Relaxed surfaces of Y2Nb2C3 (R-3m)

Miller indices refer to the conventional cell with roughly a = 3.3 Å, c = 32.3 Å. A slab's termination, or an adsorbate's site, needn't be the most stable one. Unless it was free, the lattice is the bulk crystal's, which may come from another functional.

A (0001) slab (3 C, 2 Nb and 2 Y atoms), relaxed in r2SCAN:
7
Lattice="3.3372 0 0 -1.6686 2.8901 0 0 0 23.0116" pbc="T T F"
Y 0 0 7.673
C 1.669 0.963 9.002
Nb 0 1.927 10.326
C 0 0 11.506
Nb 1.669 0.963 12.686
C 0 1.927 14.01
Y 0 0 15.339

A (0 1 -1 11) slab (15 C, 10 Nb and 10 Y atoms), relaxed in r2SCAN:
35
Lattice="3.3372 0 0 1.6686 15.3517 0 0 0 24.8054" pbc="T T F"
Y 1.669 6.281 7.488
C 3.337 7.786 7.967
Y 3.337 0.028 8.388
C 3.337 10.734 8.44
Nb 1.669 9.252 8.467
C 3.337 13.775 8.549
Nb 1.669 12.168 8.735
Y 3.337 4.063 9.545
C 1.669 5.702 9.853
Nb 3.337 7.248 10.239
C 1.669 8.798 10.481
Nb 3.337 10.335 10.738
C 1.669 11.946 10.828
Y 3.337 13.679 10.971
Y 1.669 1.905 11.598
C 3.337 3.614 11.854
Nb 1.669 5.207 12.17
C 3.337 6.764 12.403
Nb 1.669 8.32 12.636
C 3.337 9.913 12.951
Y 1.669 11.622 13.208
Y 1.669 15.199 13.834
C 1.669 1.581 13.978
Nb 3.337 3.192 14.067
C 1.669 4.729 14.324
Nb 3.337 6.279 14.567
C 1.669 7.825 14.952
Y 3.337 9.465 15.261
Nb 1.669 1.36 16.071
Nb 1.669 4.275 16.339
C 1.669 15.104 16.257
C 3.337 2.794 16.366
Y 3.337 13.499 16.417
C 3.337 5.741 16.838
Y 1.669 7.246 17.318

A (01-15) slab (12 C, 8 Nb and 8 Y atoms), relaxed in r2SCAN:
28
Lattice="3.3372 0 0 1.6686 12.107 0 0 0 25.4895" pbc="T T F"
Y 3.337 2.951 7.135
C 1.669 1.582 7.908
Nb 3.337 0.164 8.685
C 3.337 10.843 8.923
C 3.337 7.921 9.53
Nb 1.669 9.445 9.469
Y 1.669 6.29 9.623
Y 1.669 2.472 10.196
C 3.337 0.773 10.683
Nb 3.337 11.341 11.195
C 1.669 9.809 11.487
Nb 3.337 8.242 11.834
C 1.669 6.693 12.061
Y 3.337 5.029 12.466
Y 3.337 1.329 13.023
C 3.337 11.772 13.429
Nb 1.669 10.222 13.655
C 3.337 8.655 14.002
Nb 1.669 7.124 14.295
C 3.337 5.585 14.807
Y 1.669 3.886 15.294
Y 1.669 0.068 15.866
Nb 3.337 9.019 16.02
C 1.669 10.544 15.959
C 1.669 7.622 16.567
Nb 3.337 6.193 16.804
C 1.669 4.776 17.581
Y 3.337 3.407 18.354

A (01-18) slab (15 C, 10 Nb and 10 Y atoms), relaxed in r2SCAN:
35
Lattice="3.3372 0 0 0 13.5194 0 0 0 25.151" pbc="T T F"
Y 0 2.934 7.298
C 1.669 1.369 7.668
Y 0 7.259 7.792
C 1.669 8.841 8.02
C 1.669 11.842 7.997
Nb 0 13.309 8.067
Nb 0 10.371 8.265
Y 1.669 1.639 10.077
C 0 13.417 10.148
Y 1.669 5.436 10.19
C 0 7.116 10.232
Nb 1.669 8.689 10.347
C 0 10.253 10.327
Nb 1.669 11.803 10.325
Nb 0 10.138 12.549
Y 0 13.444 12.527
Y 0 3.709 12.624
C 1.669 5.411 12.562
Nb 0 7.015 12.602
C 1.669 8.577 12.575
C 1.669 11.742 12.588
Nb 1.669 5.35 14.826
C 0 6.901 14.824
Nb 1.669 8.465 14.804
C 0 10.038 14.919
C 0 3.736 15.003
Y 1.669 11.718 14.961
Y 1.669 1.995 15.074
Nb 0 6.783 16.886
Nb 0 3.844 17.084
C 1.669 8.313 17.131
C 1.669 5.311 17.154
Y 0 9.895 17.359
C 1.669 2.265 17.483
Y 0 0.7 17.853

A (01-12) slab (12 C, 8 Nb and 8 Y atoms), relaxed in r2SCAN:
28
Lattice="3.3372 0 0 0 11.2734 0 0 0 28.2199" pbc="T T F"
Y 0 2.614 6.998
C 1.669 1.63 8.192
Nb 0 0.529 9.36
C 1.669 10.508 9.984
Y 1.669 3.162 10.145
Nb 0 9.338 10.903
C 0 1.696 11.096
C 1.669 7.914 11.404
Y 0 6.387 11.95
Nb 1.669 0.362 12.023
C 0 10.247 12.74
Y 0 2.882 13.199
Nb 1.669 8.843 13.514
C 1.669 1.387 14.045
C 0 7.416 14.175
Nb 0 11.235 14.706
Y 1.669 5.921 15.021
C 1.669 9.83 15.48
Nb 0 8.442 16.197
Y 1.669 2.417 16.27
C 0 0.89 16.816
C 1.669 7.108 17.124
Nb 1.669 10.739 17.317
Y 0 5.642 18.075
C 0 9.57 18.236
Nb 1.669 8.275 18.86
C 0 7.174 20.028
Y 1.669 6.19 21.222

A (10-11) slab (12 C, 8 Nb and 8 Y atoms), relaxed in r2SCAN with the first 14 atoms held:
28
Lattice="3.3372 0 0 -1.6686 11.1493 0 0 0 30.3628" pbc="T T F"
Nb 1.669 1.603 12.679
C 0 9.08 12.998
Y 0 4.341 13.409
C 0 0.499 13.742
Y 1.669 7.807 14.075
C 1.669 3.068 14.486
Nb 0 10.545 14.804
Nb 0 1.853 15.558
C 1.669 9.33 15.877
Y 1.669 4.591 16.288
C 1.669 0.749 16.621
Y 0 8.057 16.954
C 0 3.317 17.365
Nb 1.669 10.795 17.684
Y 0 2.844 7.382
C 1.669 2.091 8.736
Nb 0 1.24 10.083
Y 1.669 3.998 10.312
C 1.669 0.096 10.967
C 0 2.769 11.536
Nb 1.669 10.308 12.153
Nb 1.669 2.09 18.21
C 0 9.628 18.827
C 0 1.152 19.395
Y 1.669 8.4 20.051
Nb 1.669 0.009 20.28
C 1.669 10.307 21.627
Y 0 9.553 22.98

A (11-29) slab (42 C, 28 Nb and 28 Y atoms), relaxed in r2SCAN:
98
Lattice="11.5604 0 0 -0.9634 12.1834 0 0 0 26.0747" pbc="T T F"
Y 7.568 3.871 7.449
Y 1.678 4.127 7.481
C -0.298 3.811 8.297
C 5.589 4.004 8.328
Nb 2.365 7.531 8.31
Y 5.058 9.726 8.524
Nb 8.67 7.576 8.612
C 4.373 7.406 8.736
C 0.795 8.732 8.846
C 7.066 8.726 8.831
Y 10.51 1.832 8.948
Y 4.76 1.997 8.877
Y 10.597 10.142 9.032
Nb 9.74 4.856 9.147
Nb 4.033 5.099 9.072
C 1.788 5.912 9.298
C 7.799 5.933 9.368
C 2.865 3.211 9.549
C 8.63 3.11 9.644
Nb 6.092 7.095 9.93
C 3.813 8.17 9.951
Nb 0.021 7.153 10.059
C 9.671 8.32 10.332
Y 1.909 1.204 10.422
Nb 0.931 4.24 10.419
Nb 6.759 4.261 10.403
Y 7.659 1.154 10.508
Y 2.025 9.634 10.609
Y 7.74 9.678 10.845
C 4.856 5.389 10.918
C 10.612 5.317 10.953
C -0.031 2.323 11.139
C 5.74 2.359 11.107
Nb 2.834 6.439 11.427
Nb 8.726 6.458 11.499
Nb 3.877 3.534 11.746
Nb 9.659 3.495 11.836
C 0.965 7.693 11.852
C 6.786 7.684 11.908
Y 4.84 0.387 12.04
Y 10.594 0.366 12.104
Y 4.787 8.896 12.211
C 1.924 4.655 12.32
C 7.725 4.654 12.363
Y 10.58 8.946 12.47
C 2.866 1.635 12.574
C 8.647 1.61 12.687
Nb 5.746 5.777 12.841
Nb -0.038 5.774 12.899
Nb 1.001 2.825 13.176
Nb 6.778 2.822 13.234
C 3.877 6.989 13.388
C 9.658 6.963 13.5
Y 0.981 11.836 13.604
C 4.799 3.945 13.711
C 10.6 3.944 13.754
Y 6.773 11.886 13.863
Y 1.93 8.233 13.97
Y 7.683 8.212 14.035
C -0.002 0.906 14.223
C 5.738 0.915 14.167
Nb 2.865 5.104 14.239
Nb 8.647 5.065 14.329
Nb 3.798 2.141 14.576
Nb 9.69 2.16 14.648
C 0.995 6.276 14.935
C 6.784 6.24 14.967
C 1.912 3.281 15.122
C 7.668 3.21 15.157
Y 3.82 11.104 15.23
Y 9.535 11.148 15.466
Y 4.865 7.445 15.567
C 2.853 0.278 15.743
Nb 5.765 4.338 15.672
Nb 0.032 4.359 15.656
Y 10.615 7.395 15.653
Nb 0.942 1.446 16.016
C 8.71 0.428 16.124
Nb 6.431 1.503 16.144
C 3.894 5.489 16.431
C 9.659 5.388 16.526
C 4.725 2.666 16.707
C 10.735 2.687 16.777
Nb 2.783 3.743 16.928
Nb 8.491 3.5 17.003
Y 0.964 10.64 17.042
Y 2.013 6.766 17.127
Y 7.764 6.602 17.198
C -0.795 12.05 17.228
C 4.495 12.056 17.244
C 8.15 1.193 17.339
Nb 3.854 1.023 17.463
Y 6.502 11.056 17.551
C 6.935 4.594 17.747
Nb 10.159 1.068 17.765
C 1.261 4.787 17.778
Y 10.846 4.472 18.594
Y 4.956 4.728 18.625

A (10-17) slab (15 C, 10 Nb and 10 Y atoms), relaxed in r2SCAN with the first 23 atoms held:
35
Lattice="3.3372 0 0 -1.6686 12.9944 0 0 0 32.5947" pbc="T T F"
C 1.669 1.5 12.121
Y 0 6.296 12.591
Nb 1.669 3.518 13.15
Nb 0 0.981 13.563
C 1.669 5.632 14.121
Y 0 11.198 14.122
C 0 3 14.592
C 1.669 0.368 15.063
Y 1.669 7.795 15.061
Nb 0 5.018 15.621
Nb 1.669 2.481 16.034
C 0 7.132 16.591
Y 1.669 12.698 16.593
C 1.669 4.5 17.062
C 0 1.867 17.533
Y 0 9.295 17.532
Nb 1.669 6.518 18.091
Nb 0 3.981 18.504
Y 1.669 1.204 19.063
C 1.669 8.632 19.062
C 0 5.999 19.533
C 1.669 3.367 20.004
Nb 0 8.018 20.561
Y 0 2.502 7.747
C 1.669 2.371 9.291
Y 1.669 4.738 9.944
Nb 0 2.167 10.868
C 0 4.123 11.6
Nb 1.669 5.441 20.928
Y 0 2.733 21.607
C 1.669 7.613 21.837
C 0 4.91 22.533
Nb 0 6.889 23.332
Y 1.669 4.346 24.167
C 1.669 6.509 24.471
